Relaxed structures: R-3m Bi2Te2Se(0001) on P63/mmc MoTe2(0001)

3 cells of Bi2Te2Se(0001) on 4 of MoTe2(0001), with [1-100] along [11-20]; the film is strained by −4.9% and −4.9% in the plane and +6.4% along its normal. The learned potential PET-MAD placed the film on the substrate, for up to three pairs of terminations. DFT then relaxed up to 6 Å on each side of the interface, with the rest of the substrate held and the rest of the film rigid, and the same atoms of each slab alone.

The strained slab of R-3m Bi2Te2Se(0001) alone (18 Bi, 9 Se and 18 Te atoms), relaxed in r2SCAN+rVV10:
45
Lattice="7.0916 0 0 -3.5458 6.1415 0 0 0 43.2" pbc="T T F"
Te 5.823 1.868 6.849
Te 2.277 3.914 6.847
Te -1.269 5.963 6.848
Bi 1.096 1.868 8.693
Bi 4.641 3.915 8.693
Bi 1.095 5.961 8.693
Se 3.459 1.867 10.637
Se -0.088 3.914 10.637
Se 3.458 5.962 10.637
Bi 5.823 1.868 12.583
Bi 2.278 3.915 12.583
Bi -1.268 5.963 12.583
Te 1.094 1.868 14.441
Te 4.64 3.915 14.441
Te 1.094 5.962 14.441
Te 3.46 1.868 17.793
Te -0.085 3.915 17.793
Te 3.46 5.962 17.793
Bi 5.825 1.867 19.65
Bi 2.279 3.914 19.65
Bi -1.266 5.962 19.65
Se 1.094 1.867 21.603
Se 4.64 3.914 21.603
Se 1.094 5.961 21.603
Bi 3.459 1.868 23.554
Bi -0.086 3.915 23.554
Bi 3.459 5.963 23.554
Te 5.822 1.868 25.411
Te 2.276 3.915 25.411
Te -1.27 5.962 25.411
Te 1.097 1.868 28.764
Te 4.642 3.915 28.764
Te 1.097 5.962 28.764
Bi 3.461 1.867 30.621
Bi -0.085 3.914 30.621
Bi 3.461 5.962 30.621
Se 5.826 1.869 32.563
Se 2.281 3.916 32.563
Se -1.265 5.963 32.563
Bi 1.1 1.871 34.513
Bi 4.646 3.918 34.513
Bi 1.1 5.966 34.513
Te 3.464 1.871 36.369
Te -0.082 3.919 36.369
Te 3.464 5.966 36.369
